Relaxed crystal structures

Cu2FeAlO5 (Cmcm), relaxed in r2SCAN+U:
{"group": "Cmcm", "cell": {"a": 3.325, "b": 5.096, "c": 22.181}, "sites": [["Cu", "8f", 0, 0.1958, 0.1252], ["Fe", "4c", 0, 0.862, 0.25], ["Al", "4a", 0, 0, 0], ["O", "4c", 0, 0.2137, 0.25], ["O", "8f", 0, 0.159, 0.6569], ["O", "8f", 0, 0.326, 0.0412]]}

Cu2FeAlO5 (P-1), relaxed in r2SCAN+U:
{"group": "P-1", "cell": {"a": 2.98, "b": 5.775, "c": 11.036, "alpha": 81.23, "beta": 78.6, "gamma": 85.09}, "sites": [["Al", "2i", 0.9468, 0.72, 0.099], ["Fe", "2i", 0.3763, 0.1983, 0.1779], ["Cu", "2i", 0.7698, 0.4058, 0.3903], ["Cu", "2i", 0.7873, 0.8976, 0.395], ["O", "2i", 0.4896, 0.2678, -0.0105], ["O", "2i", 0.9014, 0.9703, 0.1752], ["O", "2i", 0.8546, 0.4484, 0.2001], ["O", "2i", 0.2277, 0.1354, 0.3653], ["O", "2i", 0.3317, 0.6724, 0.4275]]}

Cu2FeAlO5 (Pna21), relaxed in r2SCAN+U:
{"group": "Pna2_1", "cell": {"a": 10.12, "b": 2.951, "c": 11.782}, "sites": [["Fe", "4a", 0.2148, 0.2144, 0], ["Al", "4a", 0.0264, 0.2297, 0.3402], ["Cu", "4a", 0.9854, 0.6806, 0.1226], ["Cu", "4a", 0.2473, 0.6683, 0.2365], ["O", "4a", 0.1492, 0.7223, 0.3801], ["O", "4a", 0.3064, 0.7056, 0.0794], ["O", "4a", 0.1101, 0.2635, 0.1903], ["O", "4a", 0.4263, 0.7727, 0.2839], ["O", "4a", 0.4238, 0.2374, 0.4746]]}

Cu2FeAlO5 (Cc), relaxed in r2SCAN+U:
{"group": "Cc", "cell": {"a": 16.162, "b": 4.596, "c": 5.164, "beta": 107.22}, "sites": [["Cu", "4a", 0, 0.2477, 0], ["Cu", "4a", 0.1164, 0.2492, 0.5716], ["Fe", "4a", 0.2468, 0.2829, 0.155], ["Al", "4a", 0.379, 0.2247, 0.917], ["O", "4a", 0.0585, 0.025, 0.7859], ["O", "4a", 0.1718, 0.4669, 0.3515], ["O", "4a", 0.2728, 0.0672, 0.8555], ["O", "4a", 0.3583, 0.4624, 0.1899], ["O", "4a", 0.4412, 0.0254, 0.7132]]}

Cu2FeAlO5 (P2/c), relaxed in r2SCAN+U:
{"group": "P2/c", "cell": {"a": 28.544, "b": 4.765, "c": 5.205, "beta": 91.64}, "sites": [["Cu", "4g", 0.0296, 0.2489, 0.0073], ["Cu", "4g", 0.0889, 0.2492, 0.5232], ["Cu", "4g", 0.1479, 0.2486, 0.045], ["Cu", "4g", 0.2077, 0.252, 0.581], ["Fe", "4g", 0.2729, 0.2345, 0.1325], ["Fe", "4g", 0.3475, 0.2638, 0.5224], ["Al", "4g", 0.4036, 0.2451, 0.0925], ["Al", "4g", 0.4753, 0.2497, 0.4642], ["O", "2e", 0, 0.9961, 0.25], ["O", "2f", 0.5, 0.9433, 0.25], ["O", "4g", 0.0592, 0.4952, 0.2649], ["O", "4g", 0.1184, 0.0091, 0.7834], ["O", "4g", 0.1777, 0.4816, 0.3096], ["O", "4g", 0.2366, 0.0367, 0.8579], ["O", "4g", 0.2846, 0.4176, 0.474], ["O", "4g", 0.3369, 0.1035, 0.1542], ["O", "4g", 0.3792, 0.4436, 0.8093], ["O", "4g", 0.416, 0.0881, 0.428], ["O", "4g", 0.4628, 0.4052, 0.1136]]}

Cu2FeAlO5 (P-1), relaxed in r2SCAN+U:
{"group": "P-1", "cell": {"a": 2.944, "b": 5.748, "c": 11.09, "alpha": 84.42, "beta": 85.8, "gamma": 79.55}, "sites": [["Fe", "2i", 1.1392, 0.638, 0.1004], ["Al", "2i", 0.4704, 0.1417, 0.1682], ["Cu", "2i", 0.5215, 0.4047, 0.3806], ["Cu", "2i", 0.9738, 0.8993, 0.3887], ["O", "2i", 0.3411, 0.3006, 0.0209], ["O", "2i", 1.029, 0.9542, 0.1578], ["O", "2i", 0.6505, 0.4578, 0.2027], ["O", "2i", 0.4015, 0.1142, 0.3349], ["O", "2i", 0.5348, 0.697, 0.445]]}

Cu2FeAlO5 (P-1), relaxed in r2SCAN+U:
{"group": "P-1", "cell": {"a": 2.911, "b": 5.874, "c": 10.862, "alpha": 83.7, "beta": 85.26, "gamma": 81}, "sites": [["Al", "2i", 1.1679, 0.6028, 0.1016], ["Fe", "2i", 0.5125, 0.1085, 0.1578], ["Cu", "2i", 0.5376, 0.4054, 0.3794], ["Cu", "2i", 1.0037, 0.8959, 0.392], ["O", "2i", 0.309, 0.3201, 0.0166], ["O", "2i", 1.0712, 0.9037, 0.1493], ["O", "2i", 0.6679, 0.479, 0.2003], ["O", "2i", 0.4488, 0.1068, 0.3367], ["O", "2i", 0.5585, 0.6935, 0.4438]]}

Cu2FeAlO5 (P-1), relaxed in r2SCAN+U:
{"group": "P-1", "cell": {"a": 2.936, "b": 6.028, "c": 42.605, "alpha": 89.73, "beta": 84.99, "gamma": 77.49}, "sites": [["Al", "2i", 0.6293, 0.0353, 0.0873], ["Al", "2i", 0.3324, 0.7438, 0.041], ["Al", "2i", 0.8825, 0.5124, 0.1037], ["Al", "2i", 0.0747, 0.2747, 0.0261], ["Fe", "2i", 0.5861, 0.7724, 0.2269], ["Fe", "2i", 0.3063, 0.482, 0.1739], ["Fe", "2i", -0.1033, 0.2956, 0.2441], ["Fe", "2i", 0.0513, -0.0257, 0.1564], ["Cu", "2i", -0.049, 0.6037, 0.2991], ["Cu", "2i", -0.063, 0.8615, 0.3573], ["Cu", "2i", -0.039, 0.1178, 0.4143], ["Cu", "2i", -0.0131, 0.3725, 0.4714], ["Cu", "2i", 0.4067, 0.1033, 0.3017], ["Cu", "2i", 0.4369, 0.3637, 0.357], ["Cu", "2i", 0.4607, 0.6175, 0.4144], ["Cu", "2i", 0.487, 0.8726, 0.4714], ["O", "2i", 0.1266, 0.971, 0.1125], ["O", "2i", 0.8435, 0.7949, 0.0142], ["O", "2i", 0.4633, 0.3497, 0.0979], ["O", "2i", 0.495, 0.4309, 0.0333], ["O", "2i", 0.8034, 0.7183, 0.0726], ["O", "2i", 0.1593, 0.0595, 0.0555], ["O", "2i", 0.1018, 0.6219, 0.2535], ["O", "2i", 0.7907, 0.6032, 0.1444], ["O", "2i", 0.4802, 0.0824, 0.2415], ["O", "2i", 0.4593, 0.1695, 0.1634], ["O", "2i", 0.781, 0.4427, 0.2053], ["O", "2i", 0.118, 0.8092, 0.1947], ["O", "2i", -0.0175, 0.9043, 0.3123], ["O", "2i", 0.0019, 0.1637, 0.3693], ["O", "2i", 0.027, 0.4184, 0.4265], ["O", "2i", 0.0531, 0.6734, 0.4836], ["O", "2i", -0.1718, 0.3097, 0.2903], ["O", "2i", -0.1286, 0.5628, 0.3447], ["O", "2i", 0.8945, 0.8168, 0.4023], ["O", "2i", 0.9208, 0.0718, 0.4593]]}

Cu2FeAlO5 (P-1), relaxed in r2SCAN+U:
{"group": "P-1", "cell": {"a": 2.967, "b": 6.185, "c": 41.7, "alpha": 87.84, "beta": 84.77, "gamma": 77.74}, "sites": [["Fe", "2i", 0.6212, 0.0245, 0.0946], ["Fe", "2i", 0.329, 0.7415, 0.0422], ["Al", "2i", 0.8763, 0.4963, 0.1076], ["Al", "2i", 0.076, 0.269, 0.0284], ["Al", "2i", 0.5747, 0.772, 0.2298], ["Fe", "2i", 0.2845, 0.5082, 0.1776], ["Fe", "2i", 0.8615, 0.2625, 0.2448], ["Al", "2i", 0.0249, 0.0323, 0.1657], ["Cu", "2i", 0.9455, 0.6366, 0.2994], ["Cu", "2i", 0.925, 0.8764, 0.3585], ["Cu", "2i", 0.9545, 0.1267, 0.4149], ["Cu", "2i", 0.9845, 0.3753, 0.4717], ["Cu", "2i", 0.3921, 0.1294, 0.3029], ["Cu", "2i", 0.4301, 0.3792, 0.3574], ["Cu", "2i", 0.4539, 0.6257, 0.415], ["Cu", "2i", 0.4848, 0.8754, 0.4716], ["O", "2i", 0.1078, 0.9687, 0.1242], ["O", "2i", 0.8408, 0.8, 0.0127], ["O", "2i", 0.4501, 0.3474, 0.102], ["O", "2i", 0.5016, 0.4183, 0.0344], ["O", "2i", 0.798, 0.7088, 0.0777], ["O", "2i", 0.1523, 0.0581, 0.0587], ["O", "2i", 0.0711, 0.6993, 0.255], ["O", "2i", 0.7924, 0.5704, 0.1484], ["O", "2i", 0.4463, 0.0769, 0.2406], ["O", "2i", 0.4501, 0.1822, 0.1716], ["O", "2i", 0.7383, 0.479, 0.2118], ["O", "2i", 0.1008, 0.8238, 0.1966], ["O", "2i", 0.9623, 0.9345, 0.3134], ["O", "2i", -0.0083, 0.1792, 0.3691], ["O", "2i", 0.0194, 0.4257, 0.4257], ["O", "2i", 0.0502, 0.6748, 0.4823], ["O", "2i", 0.8307, 0.3343, 0.2896], ["O", "2i", 0.8682, 0.5774, 0.3455], ["O", "2i", 0.8887, 0.8262, 0.4042], ["O", "2i", 0.9193, 0.0759, 0.4609]]}

Cu2FeAlO5 (P1), relaxed in r2SCAN+U:
{"group": "P1", "cell": {"a": 2.931, "b": 5.959, "c": 43.061, "alpha": 90.55, "beta": 85.29, "gamma": 77.5}, "sites": [["Fe", "1a", 0.6293, 0.0353, 0.0837], ["Fe", "1a", 0.347, 0.7297, 0.0323], ["Fe", "1a", 0.8875, 0.5571, 0.1031], ["Fe", "1a", 0.087, 0.2165, 0.0135], ["Fe", "1a", 0.6069, 0.7401, 0.2275], ["Fe", "1a", 0.3289, 0.4346, 0.175], ["Fe", "1a", 0.9085, 0.2655, 0.2454], ["Fe", "1a", 0.0713, 0.9131, 0.156], ["Al", "1a", 0.3665, 0.992, 0.8994], ["Al", "1a", 0.6646, 0.2871, 0.9454], ["Al", "1a", 0.108, 0.5197, 0.8845], ["Al", "1a", 0.9182, 0.7694, 0.9622], ["Al", "1a", 0.4056, 0.2102, 0.7705], ["Al", "1a", 0.6985, 0.4961, 0.8183], ["Al", "1a", 0.128, 0.7249, 0.7572], ["Al", "1a", 0.9565, -0.0269, 0.8327], ["Cu", "1a", 0.9692, 0.574, 0.2997], ["Cu", "1a", 0.957, 0.8338, 0.3582], ["Cu", "1a", 0.981, 0.0834, 0.415], ["Cu", "1a", 1.0109, 0.3386, 0.4727], ["Cu", "1a", 0.4228, 0.074, 0.3027], ["Cu", "1a", 0.4541, 0.3352, 0.3575], ["Cu", "1a", 0.4839, 0.5838, 0.4156], ["Cu", "1a", 0.5076, 0.8381, 0.4722], ["Cu", "1a", 0.0633, 0.3377, 0.7039], ["Cu", "1a", 0.0935, 0.0879, 0.6441], ["Cu", "1a", 0.067, 0.8406, 0.5874], ["Cu", "1a", 0.0365, 0.5861, 0.5296], ["Cu", "1a", 0.6253, 0.8383, 0.7002], ["Cu", "1a", 0.5919, 0.5869, 0.6456], ["Cu", "1a", 0.5632, 0.3408, 0.5868], ["Cu", "1a", 0.5396, 0.0867, 0.5302], ["O", "1a", 0.1635, 0.8781, 0.1101], ["O", "1a", 0.8279, 0.8639, 0.0028], ["O", "1a", 0.4783, 0.3471, 0.0987], ["O", "1a", 0.4969, 0.4174, 0.0205], ["O", "1a", 0.8222, 0.6952, 0.0631], ["O", "1a", 0.156, 0.0662, 0.0525], ["O", "1a", 0.1237, 0.5839, 0.254], ["O", "1a", 0.7927, 0.595, 0.149], ["O", "1a", 0.4919, 0.0497, 0.2432], ["O", "1a", 0.4807, 0.123, 0.16], ["O", "1a", 0.8063, 0.3957, 0.2054], ["O", "1a", 0.1327, 0.7789, 0.1966], ["O", "1a", 0.8756, 0.0441, 0.8728], ["O", "1a", 0.1654, 0.219, 0.97], ["O", "1a", 0.5291, 0.6774, 0.8915], ["O", "1a", 0.4987, 0.6038, 0.9566], ["O", "1a", 0.1933, 0.3101, 0.9141], ["O", "1a", 0.8393, 0.9671, 0.9305], ["O", "1a", 0.9119, 0.2717, 0.7459], ["O", "1a", 0.1895, 0.4444, 0.8447], ["O", "1a", 0.5504, 0.8915, 0.7611], ["O", "1a", 0.5365, 0.8129, 0.8258], ["O", "1a", 0.2257, 0.5241, 0.7874], ["O", "1a", 0.869, 0.1821, 0.8029], ["O", "1a", 0.9997, 0.876, 0.3136], ["O", "1a", 0.0174, 0.1383, 0.3708], ["O", "1a", 0.0494, 0.3865, 0.4283], ["O", "1a", 0.0714, 0.6424, 0.4855], ["O", "1a", 0.842, 0.2791, 0.2911], ["O", "1a", 0.8885, 0.5331, 0.3449], ["O", "1a", 0.9197, 0.7798, 0.4023], ["O", "1a", 0.9422, 0.0354, 0.4594], ["O", "1a", 0.0577, 0.0313, 0.6876], ["O", "1a", 1.0326, 0.7815, 0.6313], ["O", "1a", 0.9982, 0.5375, 0.574], ["O", "1a", 0.976, 0.2823, 0.5168], ["O", "1a", 0.1882, 0.6406, 0.7166], ["O", "1a", 0.1525, 0.3921, 0.6593], ["O", "1a", 0.1267, 0.1453, 0.6003], ["O", "1a", 0.1048, 0.8896, 0.543]]}

FeAlO3 (C2/m), relaxed in r2SCAN+U:
{"group": "C2/m", "cell": {"a": 11.504, "b": 2.964, "c": 24.196, "beta": 105.75}, "sites": [["Al", "4i", 0.352, 0, 0.1599], ["Al", "4i", 0.6613, 0, 0.0755], ["Al", "4i", 0.1094, 0, 0.1917], ["Al", "4i", 0.9103, 0, 0.0469], ["Fe", "4i", 0.3559, 0, 0.4148], ["Fe", "4i", 0.6544, 0, 0.3212], ["Fe", "4i", 0.1359, 0, 0.452], ["Fe", "4i", 0.879, 0, 0.2852], ["O", "4i", 0.8402, 0, 0.2051], ["O", "4i", 0.1633, 0, 0.0268], ["O", "4i", 0.5219, 0, 0.1813], ["O", "4i", 0.4952, 0, 0.0602], ["O", "4i", 0.1774, 0, 0.1326], ["O", "4i", 0.8346, 0, 0.1024], ["O", "4i", 0.8015, 0, 0.4637], ["O", "4i", 0.1955, 0, 0.2666], ["O", "4i", 0.5269, 0, 0.4435], ["O", "4i", 0.4858, 0, 0.2982], ["O", "4i", 0.1656, 0, 0.3772], ["O", "4i", 0.8426, 0, 0.3582]]}

FeAlO3 (P2/c), relaxed in r2SCAN+U:
{"group": "P2/c", "cell": {"a": 14.519, "b": 4.895, "c": 5.272, "beta": 84.31}, "sites": [["Al", "4g", 0.047, 0.2505, 0.9582], ["Al", "4g", 0.1889, 0.245, 0.5542], ["Fe", "4g", 0.2935, 0.7447, 0.4688], ["Fe", "4g", 0.4421, 0.7514, 0.044], ["O", "2e", 0, 0.0564, 0.25], ["O", "2f", 0.5, 0.0567, 0.25], ["O", "4g", 0.0725, 0.4043, 0.5981], ["O", "4g", 0.1632, 0.0888, 0.8986], ["O", "4g", 0.236, 0.5553, 0.7658], ["O", "4g", 0.3149, 0.8915, 0.0918], ["O", "4g", 0.4194, 0.6013, 0.4063]]}

Cu2FeAlO5 (P2/c), relaxed in r2SCAN+U:
{"group": "P2/c", "cell": {"a": 21.461, "b": 2.936, "c": 11.908, "beta": 98.36}, "sites": [["Cu", "4g", 0.0577, 0.0448, 0.3288], ["Cu", "4g", 0.0585, 0.4841, 0.5776], ["Cu", "4g", 0.1701, 0.3692, 0.7354], ["Cu", "4g", 0.1756, 0.0454, 0.486], ["Fe", "4g", 0.2867, 0.1236, 0.1731], ["Fe", "4g", 0.319, 0.3162, 0.9413], ["Al", "4g", 0.4208, 0.2323, 0.6078], ["Al", "4g", 0.4451, 0.2602, 0.3475], ["O", "4g", 0.0319, 0.0211, 0.1672], ["O", "4g", 0.0852, 0.0119, 0.9884], ["O", "4g", 0.1471, 0.1299, 0.3268], ["O", "4g", 0.1953, 0.1353, 0.1418], ["O", "4g", 0.2652, 0.1748, 0.493], ["O", "4g", 0.292, 0.3613, 0.7793], ["O", "4g", 0.3599, 0.2721, 0.1089], ["O", "4g", 0.3892, 0.2231, 0.4451], ["O", "4g", 0.4309, 0.2388, 0.7673], ["O", "4g", 0.4745, 0.266, 0.098]]}
